Relaxed structures from a DFT study of these cases:
- the reaction OH* + CF3COOH → O2CCF3* + H2O on amorphous HfO2 with 6.7 OH per nm²
- the reaction CF3COOH → O2CCF3* + H* on amorphous HfO2 with 6.7 OH per nm²
- CF3COOH adsorbed on amorphous HfO2 with 6.7 OH per nm²

They can include metastable forms and reference structures, such as a clean host or a free molecule. Learned potentials proposed many of the starting structures, and made any amorphous part.

A slab (C2F3H15Hf28O65), relaxed in r2SCAN+rVV10 with the first 49 atoms held:
113
Lattice="11.0452 0 0 -0.3012 10.8186 0 0 0 32.5" pbc="T T F"
H 3.936 6.808 6
O 4.146 7.474 6.655
H 0.503 1.544 7.021
H 2.618 3.776 7.006
O 1.034 0.885 7.479
O 1.971 3.436 7.627
H 6.892 8.544 7.691
O 1.544 9.102 7.87
O 9.528 8.735 8.066
Hf 3.057 7.979 8.209
H 4.377 10.627 8.22
O 2.018 6.307 8.3
O 4.565 9.685 8.312
O 6.901 8.256 8.61
Hf -0.088 9.996 8.558
O 10.165 4.413 8.75
Hf 2.333 1.742 8.914
O 4.261 1.958 8.916
Hf 1.026 4.792 8.981
H 6.879 6.044 8.958
O 9.872 0.572 9.287
O 6.962 5.309 9.578
O 7.57 2.533 9.751
Hf 8.725 8.243 9.782
O 1.72 0.124 9.932
Hf 5.617 9.168 10.042
O 1.548 3.061 10.13
Hf 8.717 4.309 10.109
O 3.958 7.954 10.117
Hf 5.618 2.347 10.356
O 9.403 6.454 10.39
O 10.53 9.066 10.431
O 5.564 0.263 10.567
Hf 8.797 1.012 10.78
O 7.66 9.826 10.836
O 0.983 5.385 10.872
O 5.046 4.194 10.951
O 6.887 7.56 10.973
O 9.74 2.813 11.216
Hf 6.206 5.764 11.69
O 1.466 8.172 11.661
Hf 0.732 10.249 11.7
Hf -0.152 6.857 11.828
Hf 0.517 3.438 11.92
O 7.726 4.499 11.956
O 4.279 2.08 12.061
O 6.846 1.814 12.203
Hf 3.387 7.977 12.179
O 5.192 9.052 12.168
O 9.971 0.168 12.254
O 4.169 6.112 12.326
O 1 1.478 12.365
Hf 5.173 0.311 12.648
O 10.293 5.031 12.593
O 2.805 10.163 12.556
Hf 7.387 8.696 12.741
Hf 4.018 4.005 12.754
O 9.414 8.098 12.788
O 2.085 3.86 13.169
O 6.746 6.888 13.458
O 6.693 10.457 13.494
Hf 7.469 3.121 13.63
O 5.757 4.236 13.61
O 0.46 9.919 13.726
O 0.397 6.851 13.903
Hf 10.785 1.069 13.996
O -0.066 3.155 14.236
O 3.032 8.1 14.243
O 8.859 1.724 14.25
O 4.417 0.218 14.532
Hf 10.224 5.145 14.58
Hf 2.28 10.03 14.705
O 8.282 4.694 14.815
Hf 10.17 8.599 14.752
O 7.944 8.769 14.833
H 5.782 4.952 14.853
O 3.193 5.188 15.003
O 6.571 1.861 15.114
Hf 7.906 0.132 15.151
O 1.524 1.224 15.183
Hf 1.868 3.361 15.177
O 3.854 2.826 15.35
Hf 7.442 6.739 15.386
Hf 1.92 6.793 15.385
O 9.629 10.523 15.386
O 9.484 6.841 15.611
O 0.751 5.039 15.84
O 5.861 5.425 15.762
O 0.982 8.599 15.819
Hf 4.927 1.331 16.166
O 3.117 10.469 16.665
O 6.238 10.693 16.711
H 1.336 0.741 16.803
Hf 4.25 4.739 16.778
O 6.708 7.652 16.993
O 2.981 6.507 17.136
H 6.16 9.782 17.054
O 2.436 3.592 17.325
O 5.45 3.055 17.406
H 6.38 3.29 17.462
H 6.131 7.164 17.602
O 1.508 0.413 17.728
C 2.831 0.141 17.801
H 1.792 4.115 17.816
H 3.136 6.989 17.954
O 3.623 1.327 18.077
H 3.041 2.128 18.077
O 4.932 5.619 18.457
F 2.155 8.834 18.801
C 2.771 10.012 18.995
H 5.493 5.146 19.074
F 4.082 9.764 19.137
F 2.316 10.538 20.132

A slab (C2F3H13Hf28O64), relaxed in r2SCAN+rVV10 with the first 49 atoms held:
110
Lattice="11.0452 0 0 -0.3012 10.8186 0 0 0 32.5" pbc="T T F"
H 3.936 6.808 6
O 4.147 7.473 6.655
H 0.503 1.544 7.021
H 2.618 3.776 7.005
O 1.034 0.885 7.479
O 1.971 3.436 7.627
H 6.892 8.544 7.691
O 1.544 9.102 7.869
O 9.528 8.735 8.066
Hf 3.057 7.979 8.209
H 4.377 10.627 8.22
O 2.018 6.307 8.3
O 4.565 9.685 8.312
O 6.901 8.257 8.61
Hf -0.088 9.996 8.559
O 10.165 4.413 8.75
Hf 2.333 1.742 8.914
O 4.261 1.958 8.916
Hf 1.026 4.792 8.981
H 6.879 6.044 8.958
O 9.872 0.572 9.287
O 6.962 5.309 9.578
O 7.571 2.533 9.751
Hf 8.725 8.243 9.782
O 1.72 0.124 9.932
Hf 5.617 9.168 10.042
O 1.548 3.061 10.13
Hf 8.717 4.309 10.109
O 3.958 7.954 10.117
Hf 5.618 2.347 10.356
O 9.403 6.454 10.389
O 10.53 9.066 10.431
O 5.564 0.263 10.567
Hf 8.797 1.012 10.78
O 7.66 9.826 10.836
O 0.983 5.385 10.872
O 5.046 4.194 10.951
O 6.887 7.56 10.973
O 9.74 2.813 11.216
Hf 6.206 5.764 11.69
O 1.466 8.172 11.661
Hf 0.733 10.249 11.7
Hf -0.152 6.857 11.828
Hf 0.517 3.438 11.92
O 7.726 4.499 11.956
O 4.279 2.079 12.061
O 6.846 1.814 12.203
Hf 3.387 7.977 12.179
O 5.192 9.052 12.168
O 9.976 0.17 12.226
O 1.001 1.494 12.352
O 4.199 6.139 12.369
O 2.781 10.169 12.55
O 10.286 5.051 12.593
Hf 5.203 0.31 12.662
Hf 4.05 3.952 12.842
Hf 7.387 8.757 12.763
O 9.394 8.111 12.853
O 2.069 4.053 13.145
O 6.832 6.866 13.404
Hf 7.443 3.12 13.606
O 6.709 10.456 13.602
O 5.799 4.389 13.698
O 0.44 9.889 13.719
O 0.411 6.844 13.929
Hf 10.733 1.061 13.963
O -0.064 3.156 14.168
O 8.819 1.749 14.263
O 3.006 8.109 14.26
O 4.404 0.113 14.515
Hf 10.296 5.128 14.579
O 3.823 2.791 14.703
Hf 2.231 10.082 14.732
O 8.313 4.725 14.767
Hf 10.164 8.599 14.789
O 6.454 1.906 15.007
H 5.731 5.133 15.036
O 7.839 8.642 14.985
O 1.496 1.232 15.085
Hf 1.868 3.3 15.067
O 3.264 5.252 15.175
Hf 7.534 6.607 15.195
O 9.578 10.486 15.252
Hf 7.869 0.228 15.367
Hf 1.924 6.812 15.386
O 9.514 6.796 15.644
O 0.81 4.981 15.829
O 0.966 8.621 15.867
Hf 4.724 1.494 15.952
O 5.876 5.642 15.952
O 3.298 -0.001 16.688
O 6.185 0.086 16.673
Hf 4.195 4.908 16.957
O 8.66 1.562 17.062
O 2.779 3.261 17.074
H 6.316 3.194 17.23
O 2.913 6.627 17.233
H 2.587 0.166 17.315
O 5.353 3.129 17.251
H 5.745 10.177 17.283
O 8.322 10.224 17.56
C 8.969 0.578 17.787
H 2.232 3.149 17.858
H 2.9 7.057 18.091
F 0.104 1.177 18.47
O 4.57 5.517 18.814
C 9.919 0.88 18.963
H 5.153 5.025 19.397
F 9.508 1.94 19.67
F 9.755 10.668 19.793

A slab (C2F3H13Hf28O64), relaxed in r2SCAN+rVV10 with the first 49 atoms held:
110
Lattice="11.0452 0 0 -0.3012 10.8186 0 0 0 32.5" pbc="T T F"
H 3.936 6.808 6
O 4.146 7.474 6.655
H 0.503 1.544 7.021
H 2.618 3.776 7.005
O 1.034 0.885 7.479
O 1.971 3.436 7.627
H 6.892 8.544 7.691
O 1.544 9.102 7.87
O 9.528 8.735 8.066
Hf 3.057 7.979 8.209
H 4.377 10.627 8.22
O 2.018 6.307 8.3
O 4.565 9.685 8.312
O 6.901 8.256 8.61
Hf -0.088 9.996 8.558
O 10.165 4.413 8.75
Hf 2.333 1.742 8.914
O 4.261 1.958 8.916
Hf 1.026 4.792 8.981
H 6.879 6.044 8.958
O 9.872 0.572 9.287
O 6.962 5.309 9.578
O 7.57 2.533 9.751
Hf 8.725 8.243 9.782
O 1.72 0.124 9.932
Hf 5.617 9.168 10.042
O 1.548 3.061 10.13
Hf 8.717 4.309 10.109
O 3.958 7.954 10.117
Hf 5.618 2.347 10.356
O 9.403 6.454 10.39
O 10.53 9.066 10.431
O 5.564 0.263 10.567
Hf 8.797 1.012 10.78
O 7.66 9.826 10.836
O 0.983 5.385 10.872
O 5.046 4.194 10.951
O 6.887 7.56 10.973
O 9.74 2.813 11.216
Hf 6.206 5.764 11.69
O 1.466 8.172 11.661
Hf 0.732 10.249 11.7
Hf -0.152 6.857 11.828
Hf 0.517 3.438 11.92
O 7.726 4.499 11.956
O 4.279 2.08 12.061
O 6.846 1.814 12.203
Hf 3.387 7.977 12.179
O 5.192 9.052 12.168
O 10.013 0.185 12.215
O 1.031 1.513 12.361
O 4.186 6.124 12.359
O 2.8 10.169 12.549
O 10.29 5.05 12.617
Hf 5.203 0.301 12.673
Hf 3.97 3.93 12.765
O 9.399 8.103 12.85
Hf 7.376 8.726 12.79
O 2.042 4.113 13.145
O 6.767 6.861 13.44
Hf 7.523 3.069 13.618
O 5.791 4.418 13.648
O 6.706 10.449 13.604
O 0.466 9.9 13.725
O 0.43 6.846 13.936
Hf 10.777 1.054 13.979
O 8.852 1.724 14.242
O -0.042 3.155 14.205
O 3.041 8.12 14.25
H 5.526 4.937 14.425
O 4.403 0.182 14.521
O 3.833 2.807 14.555
Hf 10.315 5.138 14.608
Hf 2.263 10.094 14.743
O 8.305 4.713 14.783
Hf 10.18 8.587 14.791
O 6.472 1.943 14.961
O 7.866 8.655 14.969
O 1.534 1.239 15.091
Hf 1.919 3.306 15.079
O 3.392 5.269 15.211
Hf 7.522 6.612 15.265
O 9.598 10.484 15.257
Hf 7.87 0.21 15.369
Hf 1.986 6.822 15.392
O 9.537 6.796 15.667
O 0.887 4.993 15.825
O 1.002 8.616 15.861
Hf 4.7 1.608 15.953
O 6.049 6.044 16.421
O 3.34 0.03 16.692
O 6.158 0.176 16.654
O 3.049 3.092 16.94
H 6.507 3.341 16.944
O 8.659 1.569 17.036
O 5.549 3.297 17.05
Hf 4.398 5.09 16.977
O 3.035 6.788 17.196
H 5.632 10.243 17.207
H 2.634 0.177 17.33
O 8.256 10.234 17.522
C 8.902 0.583 17.784
H 2.653 2.965 17.809
H 2.865 7.133 18.076
F -0.013 1.091 18.658
O 4.097 5.141 18.941
C 9.751 0.863 19.038
H 4.638 4.667 19.574
F 9.323 1.952 19.686
F 9.454 10.658 19.889

A slab (H14Hf28O63), relaxed in r2SCAN+rVV10 with the first 49 atoms held:
105
Lattice="11.0452 0 0 -0.3012 10.8186 0 0 0 32.5" pbc="T T F"
H 3.936 6.808 6
O 4.146 7.474 6.655
H 0.503 1.544 7.021
H 2.618 3.776 7.006
O 1.034 0.885 7.479
O 1.971 3.436 7.627
H 6.892 8.544 7.691
O 1.544 9.102 7.87
O 9.528 8.735 8.066
Hf 3.057 7.979 8.209
H 4.377 10.627 8.22
O 2.018 6.307 8.3
O 4.565 9.685 8.312
O 6.901 8.256 8.61
Hf -0.088 9.996 8.558
O 10.165 4.413 8.75
Hf 2.333 1.742 8.914
O 4.261 1.958 8.916
Hf 1.026 4.792 8.981
H 6.879 6.044 8.958
O 9.872 0.572 9.287
O 6.962 5.309 9.578
O 7.57 2.533 9.751
Hf 8.725 8.243 9.782
O 1.72 0.124 9.932
Hf 5.617 9.168 10.042
O 1.548 3.061 10.13
Hf 8.717 4.309 10.109
O 3.958 7.954 10.117
Hf 5.618 2.347 10.356
O 9.403 6.454 10.39
O 10.53 9.066 10.431
O 5.564 0.263 10.567
Hf 8.797 1.012 10.78
O 7.66 9.826 10.836
O 0.983 5.385 10.872
O 5.046 4.194 10.951
O 6.887 7.56 10.973
O 9.74 2.813 11.216
Hf 6.206 5.764 11.69
O 1.466 8.172 11.661
Hf 0.732 10.249 11.7
Hf -0.152 6.857 11.828
Hf 0.517 3.438 11.92
O 7.726 4.499 11.956
O 4.279 2.08 12.061
O 6.846 1.814 12.203
Hf 3.387 7.977 12.179
O 5.192 9.052 12.168
O 9.962 0.166 12.26
O 0.986 1.481 12.341
O 4.173 6.113 12.334
O 2.795 10.181 12.55
Hf 5.156 0.299 12.636
O 10.294 5.038 12.593
Hf 7.384 8.695 12.744
Hf 4.031 3.995 12.775
O 9.407 8.094 12.792
O 2.088 3.902 13.161
O 6.737 6.885 13.467
O 6.696 10.459 13.483
Hf 7.481 3.129 13.608
O 5.779 4.257 13.612
O 0.45 9.905 13.729
O 0.39 6.87 13.913
Hf 10.789 1.064 13.989
O -0.068 3.154 14.221
O 3.016 8.111 14.24
O 8.861 1.729 14.262
O 4.442 0.128 14.534
Hf 10.226 5.15 14.579
O 8.281 4.701 14.808
Hf 10.155 8.599 14.752
O 7.938 8.762 14.839
Hf 2.25 10.088 14.76
H 5.784 4.887 14.931
O 3.203 5.213 15.048
Hf 7.91 0.132 15.138
O 1.567 1.225 15.073
O 6.559 1.865 15.074
O 3.894 2.849 15.23
Hf 1.866 3.328 15.154
Hf 7.431 6.692 15.377
Hf 1.921 6.803 15.36
O 9.626 10.521 15.391
O 9.47 6.839 15.614
O 0.745 5.045 15.82
O 5.871 5.332 15.85
O 0.993 8.621 15.861
Hf 4.922 1.345 16.07
O 3.106 10.704 16.711
O 6.242 10.72 16.708
Hf 4.19 4.701 16.825
O 6.696 7.631 16.989
H 6.146 9.8 17.013
O 2.367 3.581 17.237
O 2.946 6.495 17.18
H 2.782 -0.001 17.432
O 5.053 2.824 17.564
H 1.679 4.141 17.617
H 6.194 7.077 17.601
H 3.002 7.05 17.958
H 5.513 2.977 18.392
O 4.965 5.327 18.564
H 4.705 5.96 19.23

A slab (C2F3H13Hf28O64), relaxed in r2SCAN+rVV10 with the first 49 atoms held:
110
Lattice="11.0452 0 0 -0.3012 10.8186 0 0 0 32.5" pbc="T T F"
H 3.936 6.808 6
O 4.146 7.474 6.655
H 0.503 1.544 7.021
H 2.618 3.776 7.006
O 1.034 0.885 7.479
O 1.971 3.436 7.627
H 6.892 8.544 7.691
O 1.544 9.102 7.87
O 9.528 8.735 8.066
Hf 3.057 7.979 8.209
H 4.377 10.627 8.22
O 2.018 6.307 8.3
O 4.565 9.685 8.312
O 6.901 8.256 8.61
Hf -0.088 9.996 8.558
O 10.165 4.413 8.75
Hf 2.333 1.742 8.914
O 4.261 1.958 8.916
Hf 1.026 4.792 8.981
H 6.879 6.044 8.958
O 9.872 0.572 9.287
O 6.962 5.309 9.578
O 7.57 2.533 9.751
Hf 8.725 8.243 9.782
O 1.72 0.124 9.932
Hf 5.617 9.168 10.042
O 1.548 3.061 10.13
Hf 8.717 4.309 10.109
O 3.958 7.954 10.117
Hf 5.618 2.347 10.356
O 9.403 6.454 10.39
O 10.53 9.066 10.431
O 5.564 0.263 10.567
Hf 8.797 1.012 10.78
O 7.66 9.826 10.836
O 0.983 5.385 10.872
O 5.046 4.194 10.951
O 6.887 7.56 10.973
O 9.74 2.813 11.216
Hf 6.206 5.764 11.69
O 1.466 8.172 11.661
Hf 0.732 10.249 11.7
Hf -0.152 6.857 11.828
Hf 0.517 3.438 11.92
O 7.726 4.499 11.956
O 4.279 2.08 12.061
O 6.846 1.814 12.203
Hf 3.387 7.977 12.179
O 5.192 9.052 12.168
O 9.969 0.164 12.258
O 0.985 1.483 12.34
O 4.171 6.116 12.326
Hf 5.172 0.303 12.633
O 10.305 5.044 12.612
O 2.8 10.174 12.554
Hf 4.009 3.999 12.73
O 9.417 8.103 12.782
Hf 7.388 8.683 12.755
O 2.081 3.861 13.167
O 6.786 6.864 13.48
O 6.688 10.452 13.495
Hf 7.486 3.141 13.617
O 5.756 4.247 13.56
O 0.46 9.911 13.735
O 0.396 6.885 13.926
Hf 10.793 1.068 13.991
O 8.861 1.726 14.232
O 3.013 8.106 14.246
O -0.079 3.159 14.251
O 4.419 0.2 14.521
Hf 10.19 5.168 14.601
H 5.727 4.961 14.75
Hf 10.149 8.605 14.744
O 8.267 4.679 14.812
O 7.978 8.792 14.836
Hf 2.258 10.096 14.753
O 3.167 5.191 15.006
Hf 7.92 0.145 15.136
O 1.582 1.236 15.073
O 6.567 1.891 15.09
Hf 1.837 3.335 15.168
O 3.907 2.888 15.34
Hf 1.906 6.822 15.379
O 9.642 10.541 15.4
Hf 7.36 6.756 15.465
O 9.435 6.866 15.602
O 5.782 5.382 15.692
O 0.729 5.071 15.837
O 1.005 8.619 15.882
Hf 4.959 1.309 16.102
O 6.112 8.03 16.476
Hf 4.205 4.629 16.685
O 3.132 10.665 16.705
O 6.226 10.694 16.669
H 6.078 9.706 16.762
H 5.326 7.625 16.855
O 3.097 6.447 17.17
O 2.352 3.63 17.255
H 2.537 10.7 17.458
O 5.063 2.822 17.599
H 1.673 4.21 17.618
O 7.566 5.916 17.592
H 3.131 6.915 18.007
O 5.462 5.445 18.301
H 5.576 2.894 18.408
C 6.721 5.527 18.404
C 7.247 5.027 19.772
F 6.895 3.723 19.926
F 8.567 5.103 19.88
F 6.696 5.711 20.78

A slab (C2F3H13Hf28O64), relaxed in r2SCAN+rVV10 with the first 49 atoms held:
110
Lattice="11.0452 0 0 -0.3012 10.8186 0 0 0 32.5" pbc="T T F"
H 3.936 6.808 6
O 4.146 7.474 6.655
H 0.503 1.544 7.021
H 2.618 3.776 7.006
O 1.034 0.885 7.479
O 1.971 3.436 7.627
H 6.892 8.544 7.691
O 1.544 9.102 7.87
O 9.528 8.735 8.066
Hf 3.057 7.979 8.209
H 4.377 10.627 8.22
O 2.018 6.307 8.3
O 4.565 9.685 8.312
O 6.901 8.256 8.61
Hf -0.088 9.996 8.558
O 10.165 4.413 8.75
Hf 2.333 1.742 8.914
O 4.261 1.958 8.916
Hf 1.026 4.792 8.981
H 6.879 6.044 8.958
O 9.872 0.572 9.287
O 6.962 5.309 9.578
O 7.57 2.533 9.751
Hf 8.725 8.243 9.782
O 1.72 0.124 9.932
Hf 5.617 9.168 10.042
O 1.548 3.061 10.13
Hf 8.717 4.309 10.109
O 3.958 7.954 10.117
Hf 5.618 2.347 10.356
O 9.403 6.454 10.39
O 10.53 9.066 10.431
O 5.564 0.263 10.567
Hf 8.797 1.012 10.78
O 7.66 9.826 10.836
O 0.983 5.385 10.872
O 5.046 4.194 10.951
O 6.887 7.56 10.973
O 9.74 2.813 11.216
Hf 6.206 5.764 11.69
O 1.466 8.172 11.661
Hf 0.732 10.249 11.7
Hf -0.152 6.857 11.828
Hf 0.517 3.438 11.92
O 7.726 4.499 11.956
O 4.279 2.08 12.061
O 6.846 1.814 12.203
Hf 3.387 7.977 12.179
O 5.192 9.052 12.168
O 9.969 0.164 12.258
O 0.985 1.483 12.34
O 4.17 6.116 12.326
Hf 5.172 0.303 12.633
O 10.305 5.044 12.612
O 2.8 10.174 12.554
Hf 4.009 3.999 12.73
O 9.417 8.103 12.782
Hf 7.388 8.683 12.755
O 2.081 3.861 13.167
O 6.786 6.864 13.48
O 6.688 10.452 13.495
Hf 7.486 3.141 13.617
O 5.756 4.247 13.56
O 0.46 9.911 13.735
O 0.395 6.885 13.926
Hf 10.793 1.068 13.992
O 8.861 1.726 14.232
O 3.013 8.106 14.246
O -0.079 3.16 14.251
O 4.418 0.2 14.521
Hf 10.189 5.168 14.6
Hf 10.149 8.605 14.744
O 8.267 4.679 14.813
H 5.728 4.96 14.751
O 7.979 8.792 14.836
Hf 2.258 10.095 14.753
O 3.167 5.191 15.006
Hf 7.92 0.145 15.135
O 1.582 1.237 15.074
O 6.566 1.891 15.09
Hf 1.837 3.335 15.168
O 3.907 2.888 15.341
Hf 1.906 6.822 15.379
O 9.642 10.541 15.4
Hf 7.359 6.756 15.465
O 9.434 6.866 15.602
O 5.783 5.38 15.694
O 0.729 5.071 15.837
O 1.005 8.619 15.882
Hf 4.959 1.308 16.102
O 6.103 8.032 16.466
Hf 4.205 4.628 16.684
O 3.132 10.664 16.705
O 6.225 10.693 16.668
H 5.309 7.63 16.832
H 6.075 9.704 16.757
O 3.099 6.449 17.168
O 2.352 3.631 17.255
H 2.538 10.698 17.459
O 5.064 2.821 17.599
H 1.674 4.212 17.619
O 7.561 5.929 17.599
H 3.131 6.915 18.007
O 5.458 5.445 18.303
H 5.583 2.894 18.404
C 6.715 5.541 18.411
C 7.238 5.053 19.785
F 6.96 3.727 19.903
F 8.547 5.205 19.927
F 6.622 5.682 20.791

A slab (C2F3H15Hf28O65), relaxed in r2SCAN+rVV10 with the first 49 atoms held:
113
Lattice="11.0452 0 0 -0.3012 10.8186 0 0 0 32.5" pbc="T T F"
H 3.936 6.808 6
O 4.147 7.473 6.655
H 0.503 1.544 7.021
H 2.618 3.776 7.005
O 1.034 0.885 7.479
O 1.971 3.436 7.627
H 6.892 8.544 7.691
O 1.544 9.102 7.869
O 9.528 8.735 8.066
Hf 3.057 7.979 8.209
H 4.377 10.627 8.22
O 2.018 6.307 8.3
O 4.565 9.685 8.312
O 6.901 8.257 8.61
Hf -0.088 9.996 8.559
O 10.165 4.413 8.75
Hf 2.333 1.742 8.914
O 4.261 1.958 8.916
Hf 1.026 4.792 8.981
H 6.879 6.044 8.958
O 9.872 0.572 9.287
O 6.962 5.309 9.578
O 7.571 2.533 9.751
Hf 8.725 8.243 9.782
O 1.72 0.124 9.932
Hf 5.617 9.168 10.042
O 1.548 3.061 10.13
Hf 8.717 4.309 10.109
O 3.958 7.954 10.117
Hf 5.618 2.347 10.356
O 9.403 6.454 10.389
O 10.53 9.066 10.431
O 5.564 0.263 10.567
Hf 8.797 1.012 10.78
O 7.66 9.826 10.836
O 0.983 5.385 10.872
O 5.046 4.194 10.951
O 6.887 7.56 10.973
O 9.74 2.813 11.216
Hf 6.206 5.764 11.69
O 1.466 8.172 11.661
Hf 0.733 10.249 11.7
Hf -0.152 6.857 11.828
Hf 0.517 3.438 11.92
O 7.726 4.499 11.956
O 4.279 2.079 12.061
O 6.846 1.814 12.203
Hf 3.387 7.977 12.179
O 5.192 9.052 12.168
O 9.957 0.164 12.265
O 0.98 1.48 12.336
O 4.173 6.116 12.328
O 2.796 10.18 12.549
Hf 5.159 0.301 12.636
O 10.288 5.035 12.573
Hf 4.017 3.999 12.756
O 9.408 8.092 12.792
Hf 7.379 8.678 12.761
O 2.081 3.88 13.158
O 6.76 6.868 13.496
O 6.689 10.448 13.497
Hf 7.472 3.137 13.612
O 5.765 4.25 13.589
O 0.451 9.916 13.728
O 0.363 6.87 13.918
Hf 10.784 1.074 13.985
O -0.082 3.169 14.214
O 2.997 8.115 14.242
O 8.855 1.738 14.261
O 4.426 0.167 14.529
Hf 10.215 5.137 14.549
Hf 10.161 8.632 14.733
O 8.284 4.722 14.796
O 7.967 8.757 14.846
Hf 2.252 10.096 14.761
H 5.721 4.938 14.851
O 3.162 5.209 15.015
Hf 7.905 0.141 15.143
O 1.56 1.238 15.065
O 6.557 1.879 15.083
Hf 1.856 3.339 15.165
O 3.889 2.867 15.281
Hf 1.908 6.806 15.377
O 9.629 10.538 15.39
Hf 7.371 6.709 15.468
O 9.499 6.872 15.711
O 0.712 5.053 15.819
O 5.793 5.375 15.773
O 0.97 8.629 15.859
Hf 4.927 1.346 16.088
O 3.106 10.7 16.704
O 6.225 10.706 16.687
Hf 4.168 4.702 16.805
O 6.386 7.864 16.792
H 6.113 9.75 16.904
H 9.835 6.626 17.003
O 2.343 3.593 17.243
O 2.896 6.458 17.184
H 5.844 7.371 17.427
H 2.507 10.752 17.454
O 5.064 2.848 17.587
O 7.825 5.615 17.567
H 1.67 4.147 17.655
O 9.924 6.273 18.035
H 3.102 6.933 17.993
C 8.821 5.672 18.281
H 5.537 2.899 18.42
O 4.925 5.594 18.44
H 5.795 5.35 18.766
F 9.688 3.896 19.57
C 8.825 4.92 19.628
F 7.611 4.422 19.9
F 9.184 5.721 20.63
